Relaxed surfaces of Fe7Ni2 (P-3m1)

Miller indices refer to the conventional cell with roughly a = 4.0 Å, c = 7.4 Å. A slab's termination, or an adsorbate's site, needn't be the most stable one. Unless it was free, the lattice is the bulk crystal's, which may come from another functional.

A (21-31) slab (56 Fe and 16 Ni atoms, net moment 173.6 μB), relaxed in r2SCAN:
72
Lattice="8.4367 0 0 3.613 9.5226 0 0 0 24.3949" pbc="T T F"
Fe 5.787 2.055 7.175
Fe 8.931 8.744 7.332
Fe 8.225 5.966 7.488
Fe 7.402 0.352 7.722
Ni 7.889 3.136 7.691
Fe 10.037 4.241 7.944
Ni 10.512 7.043 7.922
Fe 1.154 1.464 8.081
Fe 4.286 8.132 8.194
Fe 3.834 5.378 8.287
Fe 3.361 2.565 8.471
Fe 6.489 9.3 8.615
Ni 5.977 6.483 8.848
Fe 5.526 3.67 8.919
Ni 5.024 0.848 9.09
Fe 8.141 7.574 9.258
Fe 7.685 4.767 9.41
Fe 7.179 1.934 9.563
Fe 10.359 8.664 9.701
Fe 9.852 5.843 9.824
Fe 9.404 3.039 9.973
Ni 0.474 0.225 10.092
Fe 3.607 6.945 10.232
Ni 3.14 4.164 10.365
Fe 2.652 1.349 10.505
Fe 5.777 8.068 10.656
Fe 5.291 5.245 10.793
Fe 4.823 2.455 10.965
Fe 7.942 9.156 11.122
Fe 7.47 6.344 11.29
Ni 6.981 3.53 11.419
Fe 6.496 0.722 11.566
Ni 9.644 7.443 11.709
Fe 9.155 4.626 11.856
Fe 8.673 1.83 11.99
Fe 3.363 8.54 12.128
Fe 2.898 5.743 12.267
Fe 2.412 2.93 12.404
Fe 1.93 0.134 12.539
Ni 5.054 6.84 12.686
Fe 4.589 4.038 12.829
Ni 4.104 1.231 12.976
Fe 7.228 7.939 13.105
Fe 6.756 5.127 13.272
Fe 6.262 2.305 13.43
Fe 9.407 9.038 13.602
Fe 8.921 6.215 13.739
Fe 8.433 3.412 13.889
Ni 7.945 0.596 14.03
Fe 11.091 7.338 14.163
Ni 2.174 4.536 14.303
Fe 1.681 1.721 14.422
Fe 4.846 8.44 14.571
Fe 4.339 5.619 14.694
Fe 3.906 2.826 14.832
Fe 7.013 9.516 14.985
Fe 6.557 6.709 15.137
Ni 6.061 3.913 15.305
Fe 5.559 1.09 15.476
Ni 8.721 7.8 15.547
Fe 8.209 4.983 15.78
Fe 7.724 2.195 15.924
Fe 10.864 8.905 16.107
Fe 10.412 6.151 16.201
Fe 1.494 3.297 16.314
Fe 1.048 0.519 16.45
Ni 4.186 7.24 16.473
Ni 3.196 1.624 16.704
Fe 3.683 4.408 16.672
Fe 6.473 8.317 16.907
Fe 5.767 5.539 17.063
Fe 5.298 2.706 17.219

A (01-11) slab (56 Fe and 16 Ni atoms, net moment 175 μB), relaxed in r2SCAN:
72
Lattice="4.0346 0 0 0 16.3839 0 0 0 26.7813" pbc="T T F"
Fe 0 0.069 7.248
Fe 2.017 12.849 7.535
Fe 0 4.721 7.584
Fe 2.017 1.404 7.839
Fe 0 9.448 7.89
Fe 2.017 6.098 8.12
Fe 0 14.174 8.174
Ni 0 2.497 8.574
Ni 2.017 10.656 8.595
Ni 2.017 15.418 8.73
Ni 0 7.216 8.882
Fe 2.017 3.786 9.034
Fe 0 11.911 9.005
Fe 2.017 8.427 9.413
Fe 0 0.27 9.544
Fe 0 4.97 9.897
Fe 2.017 13.16 9.859
Fe 2.017 1.525 10.229
Fe 0 9.673 10.204
Fe 2.017 6.208 10.58
Fe 0 14.385 10.585
Fe 0 2.74 10.963
Fe 2.017 10.921 10.952
Fe 2.017 15.648 11.244
Fe 0 7.446 11.291
Ni 2.017 3.963 11.623
Ni 0 12.141 11.605
Ni 0 0.51 11.995
Ni 2.017 8.697 11.952
Fe 2.017 13.416 12.324
Fe 0 5.22 12.352
Fe 2.017 1.745 12.707
Fe 0 9.928 12.693
Fe 2.017 6.454 13.038
Fe 0 14.651 13.042
Fe 0 2.981 13.4
Fe 2.017 11.172 13.382
Fe 0 7.699 13.743
Fe 2.017 15.886 13.739
Fe 2.017 4.225 14.089
Fe 0 12.409 14.075
Fe 2.017 8.933 14.429
Fe 0 0.738 14.458
Ni 0 5.456 14.829
Ni 2.017 13.643 14.786
Ni 2.017 2.013 15.176
Ni 0 10.19 15.158
Fe 2.017 6.707 15.49
Fe 0 14.889 15.537
Fe 0 3.232 15.829
Fe 2.017 11.414 15.818
Fe 0 7.945 16.201
Fe 2.017 16.152 16.196
Fe 2.017 4.48 16.577
Fe 0 12.628 16.552
Fe 0 0.993 16.922
Fe 2.017 9.183 16.884
Fe 2.017 13.883 17.238
Fe 0 5.726 17.368
Fe 0 10.367 17.747
Fe 2.017 2.243 17.776
Ni 2.017 6.938 17.899
Ni 0 15.12 18.051
Ni 0 3.497 18.187
Ni 2.017 11.656 18.208
Fe 2.017 16.363 18.607
Fe 0 8.055 18.662
Fe 2.017 4.705 18.892
Fe 0 12.75 18.942
Fe 0 1.304 19.246
Fe 2.017 9.432 19.198
Fe 2.017 14.084 19.534

A (10-10) slab (21 Fe and 6 Ni atoms, net moment 65 μB), relaxed in r2SCAN:
27
Lattice="4.0346 0 0 0 7.4094 0 0 0 23.4576" pbc="T T F"
Fe 0 3.968 7.102
Fe 0 6.485 7.115
Ni 0 1.525 7.282
Fe 2.017 2.514 8.144
Fe 2.017 0.021 8.198
Fe 2.017 4.981 8.155
Fe 0 0.793 9.43
Fe 0 3.296 9.401
Ni 0 5.763 9.403
Ni 2.017 1.641 10.551
Fe 2.017 4.122 10.556
Fe 2.017 6.585 10.569
Fe 0 0 11.729
Fe 0 2.479 11.722
Fe 0 4.93 11.736
Fe 2.017 0.824 12.888
Fe 2.017 3.288 12.901
Ni 2.017 5.768 12.907
Fe 0 6.616 14.028
Ni 0 1.646 14.055
Fe 0 4.113 14.056
Fe 2.017 2.428 15.302
Fe 2.017 4.895 15.313
Fe 2.017 7.388 15.26
Ni 0 5.884 16.176
Fe 0 0.925 16.343
Fe 0 3.442 16.356

A (11-22) slab (42 Fe and 12 Ni atoms, net moment 131.5 μB), relaxed in r2SCAN:
54
Lattice="6.9882 0 0 0 8.4367 0 0 0 24.5619" pbc="T T F"
Ni 2.24 5.046 7.313
Fe 3.385 1.075 7.361
Fe 4.511 5.758 7.53
Fe 5.696 1.922 7.711
Fe 6.954 6.423 7.894
Fe 1.178 2.566 8.044
Fe 2.277 7.254 8.227
Fe 3.528 3.318 8.356
Ni 4.666 7.935 8.614
Ni 5.804 4.108 8.836
Fe 0.019 0.243 8.942
Fe 1.117 4.779 9.27
Fe 2.331 0.953 9.457
Fe 3.484 5.538 9.615
Fe 4.664 1.683 9.826
Fe 5.832 6.267 9.997
Fe 0.013 2.396 10.182
Ni 1.172 6.98 10.413
Ni 2.354 3.141 10.609
Fe 3.512 7.707 10.802
Fe 4.666 3.865 10.996
Fe 5.834 0.003 11.191
Fe 6.98 4.571 11.413
Fe 1.158 0.719 11.597
Fe 2.32 5.297 11.795
Fe 3.501 1.436 11.984
Ni 4.656 6.013 12.182
Ni 5.826 2.178 12.38
Fe 6.982 6.754 12.577
Fe 1.174 2.894 12.766
Fe 2.336 7.472 12.964
Fe 3.502 3.619 13.149
Fe 4.648 8.188 13.37
Fe 5.817 4.326 13.566
Fe 6.971 0.484 13.76
Ni 1.14 5.05 13.953
Ni 2.322 1.21 14.149
Fe 3.481 5.795 14.38
Fe 4.651 1.924 14.565
Fe 5.818 6.508 14.736
Fe 0.011 2.653 14.946
Fe 1.163 7.238 15.105
Fe 2.377 3.412 15.292
Fe 3.475 7.948 15.62
Ni 4.678 4.083 15.726
Ni 5.816 0.255 15.948
Fe 6.954 4.873 16.205
Fe 1.217 0.937 16.335
Fe 2.316 5.624 16.518
Fe 3.529 1.768 16.668
Fe 4.787 6.269 16.851
Fe 5.971 2.433 17.032
Ni 1.254 3.145 17.249
Fe 0.109 7.116 17.201

A (20-23) slab (56 Fe and 16 Ni atoms, net moment 174.3 μB), relaxed in r2SCAN:
72
Lattice="4.0346 0 0 2.0173 18.1515 0 0 0 24.1377" pbc="T T F"
Fe 4.035 15.967 7.04
Fe 2.017 1.855 7.103
Fe 2.017 6.188 7.109
Fe 4.035 7.899 7.082
Fe 2.017 10.126 7.119
Fe 4.035 11.989 7.063
Ni 4.035 0.054 7.226
Fe 4.035 4.01 7.175
Ni 2.017 14.193 7.211
Fe 2.017 12.113 8.448
Fe 2.017 16.162 8.449
Fe 4.035 2.043 8.505
Ni 2.017 4.022 8.485
Fe 4.035 6.02 8.513
Ni 2.017 8.09 8.511
Fe 4.035 10.06 8.499
Fe 4.035 14.079 8.481
Fe 4.035 18.118 8.495
Fe 2.017 2.004 9.935
Fe 2.017 6.03 9.947
Fe 4.035 8.054 9.942
Fe 2.017 10.098 9.945
Ni 4.035 12.092 9.927
Fe 2.017 14.127 9.941
Ni 4.035 16.119 9.907
Fe 4.035 0.009 9.973
Fe 4.035 4.022 9.979
Fe 4.035 10.079 11.347
Fe 2.017 12.109 11.331
Fe 4.035 14.114 11.331
Fe 2.017 16.143 11.335
Fe 2.017 0.001 11.362
Ni 4.035 2.018 11.376
Fe 2.017 4.024 11.364
Ni 4.035 6.032 11.356
Fe 2.017 8.061 11.354
Fe 2.017 2.016 12.807
Fe 4.035 4.021 12.807
Fe 2.017 6.05 12.79
Fe 4.035 8.068 12.784
Ni 2.017 10.097 12.781
Fe 4.035 12.105 12.773
Ni 2.017 14.111 12.762
Fe 4.035 16.129 12.776
Fe 2.017 18.137 12.803
Ni 2.017 0.011 14.23
Fe 4.035 2.003 14.197
Ni 2.017 4.037 14.21
Fe 4.035 6.032 14.193
Fe 2.017 8.075 14.196
Fe 4.035 10.099 14.19
Fe 2.017 12.107 14.159
Fe 4.035 14.126 14.202
Fe 2.017 16.121 14.165
Fe 2.017 6.07 15.638
Ni 4.035 8.039 15.626
Fe 2.017 10.109 15.624
Fe 2.017 14.087 15.632
Fe 4.035 16.163 15.643
Fe 2.017 2.051 15.656
Fe 4.035 4.016 15.69
Ni 4.035 12.107 15.653
Fe 2.017 18.119 15.689
Ni 4.035 1.937 16.927
Ni 2.017 16.075 16.912
Fe 4.035 6.003 17.019
Fe 4.035 9.942 17.028
Fe 2.017 12.119 16.963
Fe 4.035 14.275 17.034
Fe 2.017 0.162 17.098
Fe 2.017 4.14 17.074
Fe 2.017 8.23 17.055

A (10-12) slab (35 Fe and 10 Ni atoms, net moment 108.7 μB), relaxed in r2SCAN with the first 17 atoms held:
45
Lattice="4.0346 0 0 0 10.185 0 0 0 26.562" pbc="T T F"
Fe 0 9.385 11.023
Fe 2.017 1.195 11.304
Fe 0 3.197 11.591
Fe 2.017 5.186 11.866
Fe 0 7.188 12.154
Fe 2.017 9.183 12.434
Ni 0 1.005 12.726
Fe 2.017 2.993 13
Ni 0 4.981 13.274
Fe 2.017 6.987 13.565
Fe 0 8.982 13.846
Fe 2.017 0.8 14.133
Fe 0 2.789 14.408
Fe 2.017 4.791 14.696
Fe 0 6.786 14.976
Ni 2.017 8.792 15.267
Fe 0 0.595 15.542
Fe 0 1.744 7.165
Fe 2.017 3.778 7.42
Ni 0 5.738 7.779
Fe 2.017 8.016 7.871
Ni 0 9.781 8.279
Fe 2.017 1.543 8.468
Fe 0 3.557 8.741
Fe 2.017 5.623 9.001
Fe 0 7.582 9.267
Fe 2.017 9.583 9.626
Fe 0 1.382 9.896
Ni 2.017 3.398 10.19
Fe 0 5.38 10.478
Ni 2.017 7.382 10.72
Ni 2.017 2.581 15.824
Fe 0 4.57 16.097
Fe 2.017 6.581 16.369
Fe 0 8.571 16.658
Fe 2.017 0.418 17
Fe 0 2.347 17.286
Fe 2.017 4.398 17.521
Ni 0 6.38 17.832
Fe 2.017 8.354 18.094
Ni 0 0.087 18.271
Fe 2.017 2.32 18.693
Fe 0 4.085 18.931
Fe 2.017 6.14 19.133
Fe 0 8.163 19.405

A (01-14) slab (49 Fe and 14 Ni atoms, net moment 151.4 μB), relaxed in r2SCAN with the first 23 atoms held:
63
Lattice="4.0346 0 0 0 15.8189 0 0 0 25.4191" pbc="T T F"
Ni 0 3.35 10.696
Fe 2.017 1.929 10.89
Fe 0 0.515 11.071
Fe 2.017 14.92 11.252
Fe 0 13.506 11.433
Ni 2.017 12.085 11.627
Fe 0 10.673 11.803
Fe 2.017 9.261 11.98
Fe 0 7.849 12.157
Ni 2.017 6.438 12.333
Fe 0 5.017 12.527
Fe 2.017 3.602 12.708
Fe 0 2.189 12.888
Fe 2.017 0.774 13.069
Ni 0 15.172 13.263
Fe 2.017 13.761 13.439
Fe 0 12.348 13.616
Fe 2.017 10.936 13.793
Ni 0 9.525 13.97
Fe 2.017 8.104 14.164
Fe 0 6.689 14.345
Fe 2.017 5.276 14.525
Fe 0 3.861 14.706
Fe 0 15.751 7.24
Fe 2.017 14.267 7.289
Fe 2.017 11.586 7.598
Ni 0 12.957 7.56
Fe 0 10.143 7.826
Fe 2.017 8.78 7.965
Fe 0 7.295 8.155
Fe 0 4.549 8.511
Ni 2.017 5.958 8.46
Fe 2.017 3.111 8.713
Fe 0 1.716 8.945
Ni 2.017 0.291 8.994
Fe 0 14.665 9.266
Fe 2.017 13.226 9.458
Fe 0 11.811 9.63
Fe 2.017 10.42 9.777
Ni 0 8.987 9.976
Fe 2.017 7.605 10.154
Fe 0 6.179 10.336
Fe 2.017 4.755 10.507
Ni 2.017 2.452 14.904
Fe 0 1.036 15.082
Fe 2.017 15.436 15.256
Fe 0 14.008 15.442
Ni 2.017 12.629 15.622
Fe 0 11.194 15.817
Fe 2.017 9.8 15.953
Fe 0 8.357 16.144
Fe 2.017 6.876 16.428
Ni 0 5.521 16.475
Fe 2.017 4.129 16.733
Fe 0 2.697 16.839
Fe 2.017 1.264 17.082
Ni 0 15.664 17.131
Fe 2.017 14.328 17.439
Fe 0 12.838 17.628
Fe 2.017 11.475 17.767
Ni 2.017 8.675 17.992
Fe 0 10.023 17.986
Fe 0 7.277 18.217

A (01-14) slab (49 Fe and 14 Ni atoms, net moment 151.6 μB), relaxed in r2SCAN with the first 23 atoms held:
63
Lattice="4.0346 0 0 0 15.8189 0 0 0 25.4152" pbc="T T F"
Fe 0 4.499 10.713
Fe 2.017 3.087 10.89
Fe 0 1.675 11.067
Ni 2.017 0.263 11.244
Fe 0 14.661 11.438
Fe 2.017 13.247 11.619
Fe 0 11.833 11.799
Fe 2.017 10.419 11.98
Ni 0 8.998 12.174
Fe 2.017 7.586 12.35
Fe 0 6.174 12.527
Fe 2.017 4.762 12.704
Ni 0 3.35 12.88
Fe 2.017 1.929 13.074
Fe 0 0.515 13.255
Fe 2.017 14.92 13.435
Fe 0 13.506 13.616
Ni 2.017 12.085 13.81
Fe 0 10.673 13.987
Fe 2.017 9.261 14.164
Fe 0 7.849 14.341
Ni 2.017 6.438 14.517
Fe 0 5.017 14.711
Fe 0 1.075 7.168
Fe 0 14.137 7.432
Ni 2.017 15.526 7.418
Fe 2.017 12.727 7.661
Fe 0 11.299 7.776
Fe 0 8.549 8.146
Ni 2.017 9.929 8.101
Fe 2.017 7.07 8.371
Fe 0 5.684 8.556
Fe 2.017 4.212 8.709
Ni 0 2.826 8.939
Fe 2.017 1.491 8.964
Fe 0 0.018 9.247
Fe 2.017 14.399 9.442
Ni 0 12.986 9.608
Fe 2.017 11.581 9.803
Fe 0 10.159 9.994
Fe 2.017 8.735 10.163
Fe 0 7.336 10.319
Ni 2.017 5.902 10.528
Fe 2.017 3.616 14.891
Fe 0 2.195 15.062
Fe 2.017 0.769 15.25
Ni 0 15.184 15.449
Fe 2.017 13.773 15.625
Fe 0 12.354 15.799
Fe 2.017 10.923 15.978
Ni 0 9.528 16.131
Fe 2.017 8.044 16.441
Fe 0 6.616 16.485
Fe 2.017 5.256 16.722
Fe 0 3.808 16.91
Ni 2.017 2.425 16.955
Fe 0 1.049 17.27
Fe 2.017 15.437 17.397
Fe 0 14.013 17.635
Ni 2.017 12.606 17.671
Fe 0 11.269 17.972
Fe 2.017 9.872 18.137
Fe 0 8.44 18.174

A (10-15) slab (56 Fe and 16 Ni atoms, net moment 174.3 μB), relaxed in r2SCAN with the first 28 atoms held:
72
Lattice="4.0346 0 0 2.0173 18.9767 0 0 0 24.9016" pbc="T T F"
Fe 2.017 2.14 10.401
Fe 4.035 18.653 10.557
Fe 4.035 16.189 10.714
Ni 4.035 13.726 10.871
Fe 4.035 11.254 11.01
Fe 4.035 8.789 11.163
Fe 4.035 6.324 11.316
Fe 4.035 3.858 11.468
Ni 4.035 1.387 11.607
Fe 2.017 17.9 11.765
Fe 2.017 15.436 11.922
Fe 2.017 12.972 12.078
Ni 2.017 10.509 12.236
Fe 2.017 8.038 12.375
Fe 2.017 5.572 12.527
Fe 2.017 3.107 12.68
Fe 2.017 0.641 12.833
Ni 4.035 17.147 12.972
Fe 4.035 14.683 13.129
Fe 4.035 12.219 13.286
Fe 4.035 9.756 13.442
Ni 4.035 7.292 13.6
Fe 4.035 4.821 13.739
Fe 4.035 2.355 13.891
Fe 2.017 18.867 14.045
Fe 2.017 16.401 14.197
Ni 2.017 13.93 14.336
Fe 2.017 11.467 14.493
Fe 4.035 0.061 7.132
Fe 2.017 16.339 7.292
Fe 2.017 13.653 7.412
Ni 2.017 11.186 7.698
Fe 2.017 8.71 7.796
Fe 2.017 6.152 7.876
Fe 2.017 3.635 7.99
Ni 2.017 1.19 8.225
Fe 4.035 17.756 8.196
Fe 4.035 15.246 8.362
Fe 4.035 12.759 8.557
Fe 4.035 10.277 8.671
Ni 4.035 7.783 8.868
Fe 4.035 5.299 8.962
Fe 4.035 2.848 9.125
Fe 4.035 0.421 9.39
Ni 2.017 16.947 9.547
Fe 2.017 14.492 9.613
Fe 2.017 12.032 9.815
Fe 2.017 9.545 9.965
Fe 2.017 7.063 10.086
Ni 2.017 4.594 10.241
Fe 2.017 9.012 14.658
Fe 2.017 6.521 14.786
Ni 2.017 4.073 14.951
Fe 2.017 1.612 15.119
Fe 4.035 18.115 15.238
Fe 4.035 15.627 15.376
Fe 4.035 13.158 15.566
Ni 4.035 10.717 15.749
Fe 4.035 8.298 15.97
Fe 4.035 5.806 16.052
Fe 4.035 3.372 16.236
Ni 4.035 0.896 16.34
Fe 2.017 17.399 16.53
Fe 2.017 14.892 16.615
Fe 2.017 9.863 16.84
Fe 2.017 12.452 16.754
Ni 2.017 7.401 16.879
Fe 2.017 4.968 17.189
Fe 2.017 2.493 17.323
Fe 4.035 18.948 17.417
Ni 4.035 16.508 17.482
Fe 4.035 14.093 17.733
